Relaxed structures: P3121 GaAsO4(0001) on P63/mmc MoSe2(0001)

4 cells of GaAsO4(0001) on 9 of MoSe2(0001), with [1-210] along [11-20]; the film is strained by +0.8% and +0.8% in the plane and +0.8% along its normal. The learned potential PET-MAD placed the film on the substrate, for up to three pairs of terminations. DFT then relaxed up to 6 Å on each side of the interface, with the rest of the substrate held and the rest of the film rigid, and the same atoms of each slab alone.

The interface (20 As, 20 Ga, 36 Mo, 80 O and 72 Se atoms), relaxed in r2SCAN+rVV10:
228
Lattice="9.9299 0 0 -4.9649 8.5995 0 0 0 57.6" pbc="T T F"
Se 1.66 0.955 6.972
Se 4.97 0.955 6.972
Se 8.28 0.955 6.972
Se 0.005 3.822 6.972
Se 3.315 3.822 6.972
Se 6.625 3.822 6.972
Se -1.65 6.688 6.972
Se 1.66 6.688 6.972
Se 4.97 6.688 6.972
Mo 0.003 1.91 8.626
Mo 3.313 1.91 8.626
Mo 6.623 1.91 8.626
Mo -1.652 4.777 8.626
Mo 1.658 4.777 8.626
Mo 4.968 4.777 8.626
Mo -3.307 7.643 8.626
Mo 0.003 7.643 8.626
Mo 3.313 7.643 8.626
Se 1.657 0.954 10.275
Se 4.967 0.954 10.275
Se 8.277 0.954 10.275
Se 0.002 3.82 10.275
Se 3.312 3.82 10.275
Se 6.622 3.82 10.275
Se -1.653 6.687 10.275
Se 1.657 6.687 10.275
Se 4.967 6.687 10.275
Se 0 1.911 13.56
Se 3.31 1.911 13.56
Se 6.62 1.911 13.56
Se -1.655 4.777 13.56
Se 1.655 4.777 13.56
Se 4.965 4.777 13.56
Se -3.31 7.644 13.56
Se 0 7.644 13.56
Se 3.31 7.644 13.56
Mo 1.655 0.956 15.219
Mo 4.965 0.956 15.219
Mo 8.275 0.956 15.219
Mo 0 3.822 15.219
Mo 3.31 3.822 15.219
Mo 6.62 3.822 15.219
Mo -1.655 6.689 15.219
Mo 1.655 6.689 15.219
Mo 4.965 6.689 15.219
Se 0 1.911 16.879
Se 3.31 1.911 16.879
Se 6.62 1.911 16.879
Se -1.655 4.777 16.879
Se 1.655 4.777 16.879
Se 4.965 4.777 16.879
Se -3.31 7.644 16.879
Se 0 7.644 16.879
Se 3.31 7.644 16.879
Se 1.655 0.956 20.123
Se 4.965 0.956 20.123
Se 8.275 0.956 20.123
Se 0 3.822 20.123
Se 3.31 3.822 20.123
Se 6.62 3.822 20.123
Se -1.655 6.689 20.123
Se 1.655 6.689 20.123
Se 4.965 6.689 20.123
Mo 0 1.911 21.782
Mo 3.31 1.911 21.782
Mo 6.62 1.911 21.782
Mo -1.655 4.777 21.782
Mo 1.655 4.777 21.782
Mo 4.965 4.777 21.782
Mo -3.31 7.644 21.782
Mo 0 7.644 21.782
Mo 3.31 7.644 21.782
Se 1.655 0.956 23.442
Se 4.965 0.956 23.442
Se 8.275 0.956 23.442
Se 0 3.822 23.442
Se 3.31 3.822 23.442
Se 6.62 3.822 23.442
Se -1.655 6.689 23.442
Se 1.655 6.689 23.442
Se 4.965 6.689 23.442
Se -0.009 1.914 26.696
Se 6.592 1.914 26.714
Se -1.662 4.801 26.699
Se 1.664 4.797 26.704
Se 4.956 4.787 26.719
Se 3.298 7.649 26.706
Se -3.318 7.661 26.723
Se -0.013 7.67 26.733
Se 3.298 1.924 26.755
Mo -0.002 3.836 28.339
Mo 1.621 0.967 28.387
Mo 4.961 0.968 28.409
Mo 8.258 0.967 28.355
Mo 6.627 3.827 28.361
Mo 3.297 3.85 28.39
Mo -1.664 6.7 28.381
Mo 1.646 6.701 28.374
Mo 4.955 6.704 28.368
Se -0.046 1.942 30.003
Se 3.268 1.934 30.05
Se 6.635 1.926 30.036
Se -1.635 4.772 30.009
Se 1.63 4.794 30.02
Se 4.988 4.79 30.014
Se -0.006 7.644 30.049
Se -3.33 7.652 30.035
Se 3.298 7.665 30.022
O 1.275 1.279 32.565
O 4.939 1.42 32.633
O 3.535 5.623 32.602
O -2.824 5.726 32.602
Ga 3.032 1.648 32.878
O 8.584 0.44 32.973
Ga 5.253 5.989 33.07
O 0.968 4.635 33.234
As 0.101 0.663 33.652
As 2.478 4.867 33.749
O 3.333 0.11 33.994
As -2.604 4.779 34.035
As 5.01 0.463 34.061
O 3.18 3.235 34.106
O 5.642 4.436 34.104
O -1.646 3.418 34.157
O -4.318 7.592 34.16
O 1.013 7.708 34.199
O 0.337 1.517 35.111
O 2.844 5.708 35.2
O 5.372 1.522 35.333
O -2.132 5.838 35.268
Ga -0.663 2.956 35.689
Ga 4.319 2.995 35.66
Ga -3.152 7.311 35.671
Ga 1.895 7.194 35.762
O 0.366 4.321 36.34
O 7.855 0.002 36.361
O 5.376 4.165 36.537
O -2.087 8.514 36.472
O 3.133 2.562 37.045
O 5.604 6.864 37.046
O 8.169 2.569 37.124
O 0.727 6.874 37.148
As 2.622 1.081 37.645
As 7.587 1.081 37.645
As 0.14 5.38 37.645
As 5.105 5.38 37.645
O 0.997 1.218 38.053
O 5.962 1.218 38.053
O -1.486 5.518 38.053
O 3.479 5.518 38.053
O 3.394 0.474 39.02
O 8.359 0.474 39.02
O 0.911 4.774 39.02
O 5.877 4.774 39.02
Ga 0.16 0.657 39.584
Ga 5.125 0.657 39.584
Ga -2.322 4.957 39.584
Ga 2.643 4.957 39.584
O -1.675 3.328 40.118
O 3.29 3.328 40.118
O -4.157 7.628 40.118
O 0.808 7.628 40.118
O 0.327 1.789 41.026
O 5.292 1.789 41.026
O -2.156 6.089 41.026
O 2.809 6.089 41.026
As -0.729 3.02 41.483
As 4.236 3.02 41.483
As -3.212 7.32 41.483
As 1.753 7.32 41.483
O 2.681 0.065 41.885
O 7.646 0.065 41.885
O 0.198 4.365 41.885
O 5.163 4.365 41.885
O 3.329 2.657 42.861
O 8.294 2.657 42.861
O 0.847 6.957 42.861
O 5.811 6.957 42.861
Ga 2.621 1.065 43.42
Ga 7.586 1.065 43.42
Ga 0.138 5.365 43.42
Ga 5.103 5.365 43.42
O 0.887 1.318 43.953
O 5.852 1.318 43.953
O -1.595 5.618 43.953
O 3.37 5.618 43.953
O 3.517 0.359 44.865
O 8.482 0.359 44.865
O 1.034 4.658 44.865
O 5.999 4.658 44.865
As 0.146 0.656 45.318
As 5.111 0.656 45.318
As -2.336 4.956 45.318
As 2.629 4.956 45.318
O 0.761 7.734 45.703
O -4.186 7.767 45.7
O -1.649 3.494 45.814
O 3.288 3.487 45.822
O -2.218 6.013 46.628
O 2.722 5.998 46.636
O 0.361 1.611 46.675
O 5.334 1.629 46.674
Ga -0.575 3.043 47.242
Ga 4.383 3.034 47.213
Ga -3.304 7.37 47.253
Ga 1.626 7.353 47.296
O 2.59 0.219 47.791
O 0.572 4.399 47.83
O 7.525 0.205 47.872
O 5.522 4.343 47.877
O 0.302 6.997 48.549
O 5.348 6.956 48.511
O 8.338 2.631 48.703
O 3.434 2.671 48.727
As 4.861 5.45 49.098
As -0.165 5.471 49.086
As 2.545 1.123 49.243
O 3.198 5.275 49.249
O 1.165 2.105 49.309
Ga 1.957 3.832 49.287
O -1.8 5.307 49.307
As 7.596 1.067 49.362
Ga 6.919 3.732 49.357
O 6.198 2.024 49.642
O 5.736 4.81 50.369
O 0.765 4.874 50.35
O 3.143 0.449 50.554
O 8.401 0.372 50.561

The strained slab of P3121 GaAsO4(0001) alone (20 As, 20 Ga and 80 O atoms), relaxed in r2SCAN+rVV10:
120
Lattice="9.9299 0 0 -4.9649 8.5995 0 0 0 32" pbc="T T F"
O 0.977 1.204 6.975
O 3.459 5.504 6.975
O 4.409 1.312 7.066
O -3.038 5.612 7.065
O 8.281 0.324 7.595
Ga 2.606 1.636 7.618
O 0.834 4.624 7.595
Ga 5.088 5.936 7.618
As -0.158 0.595 8.13
As 2.325 4.895 8.13
As 4.691 0.419 8.514
As 7.174 4.719 8.514
O 2.961 3.255 8.627
O 5.443 7.555 8.627
O 2.994 0.072 8.654
O -1.785 3.371 8.653
O 5.476 4.372 8.654
O 0.698 7.671 8.653
O 0.229 1.506 9.53
O 2.712 5.806 9.531
O 5.199 1.516 9.693
O -2.249 5.816 9.693
Ga 4.251 3.05 10.083
Ga -3.196 7.349 10.083
Ga -0.741 2.958 10.163
Ga 1.742 7.258 10.163
O 7.744 0.024 10.796
O 0.297 4.324 10.796
O 5.317 4.091 11.085
O -2.131 8.391 11.085
O 3.04 2.533 11.444
O 5.522 6.832 11.443
O 8.128 2.565 11.614
O 0.68 6.864 11.614
As 2.568 1.077 12.12
As 7.533 1.077 12.12
As 0.085 5.376 12.12
As 5.05 5.376 12.12
O 0.942 1.214 12.527
O 5.907 1.214 12.527
O -1.54 5.514 12.527
O 3.425 5.514 12.527
O 3.34 0.47 13.495
O 8.305 0.47 13.495
O 0.857 4.77 13.495
O 5.822 4.77 13.495
Ga 0.106 0.653 14.058
Ga 5.071 0.653 14.058
Ga -2.377 4.953 14.058
Ga 2.588 4.953 14.058
O -1.729 3.325 14.592
O 3.236 3.325 14.592
O -4.212 7.624 14.592
O 0.753 7.624 14.592
O 0.273 1.786 15.501
O 5.237 1.786 15.501
O -2.21 6.085 15.501
O 2.755 6.085 15.501
As -0.784 3.016 15.958
As 4.181 3.016 15.958
As -3.266 7.316 15.958
As 1.699 7.316 15.958
O 2.626 0.061 16.359
O 7.591 0.061 16.359
O 0.144 4.361 16.359
O 5.109 4.361 16.359
O 3.275 2.653 17.335
O 8.24 2.653 17.335
O 0.792 6.953 17.335
O 5.757 6.953 17.335
Ga 2.566 1.062 17.895
Ga 7.531 1.062 17.895
Ga 0.084 5.361 17.895
Ga 5.049 5.361 17.895
O 0.833 1.315 18.427
O 5.798 1.315 18.427
O -1.65 5.614 18.427
O 3.315 5.614 18.427
O 3.462 0.355 19.34
O 8.427 0.355 19.34
O 0.98 4.654 19.34
O 5.945 4.654 19.34
As 0.092 0.653 19.792
As 5.057 0.653 19.792
As -2.391 4.952 19.792
As 2.574 4.952 19.792
O 0.706 7.73 20.177
O -4.241 7.763 20.174
O -1.704 3.491 20.288
O 3.233 3.483 20.296
O 0.307 1.607 21.149
O 5.28 1.625 21.148
O -2.273 6.009 21.102
O 2.668 5.994 21.11
Ga -0.629 3.04 21.716
Ga 4.328 3.03 21.688
Ga -3.358 7.366 21.727
Ga 1.572 7.349 21.771
O 2.536 0.215 22.265
O 7.471 0.202 22.347
O 0.518 4.395 22.304
O 5.468 4.339 22.352
O 0.248 6.993 23.024
O 5.294 6.952 22.986
O 8.284 2.627 23.177
O 3.379 2.667 23.202
As 4.807 5.446 23.572
As -0.22 5.467 23.56
As 2.491 1.119 23.718
O 3.144 5.271 23.723
As 7.542 1.063 23.836
O 1.11 2.101 23.783
Ga 6.864 3.728 23.832
Ga 1.903 3.828 23.761
O -1.855 5.303 23.781
O 6.144 2.02 24.117
O 5.682 4.806 24.843
O 0.711 4.87 24.824
O 3.089 0.445 25.028
O 8.346 0.368 25.036
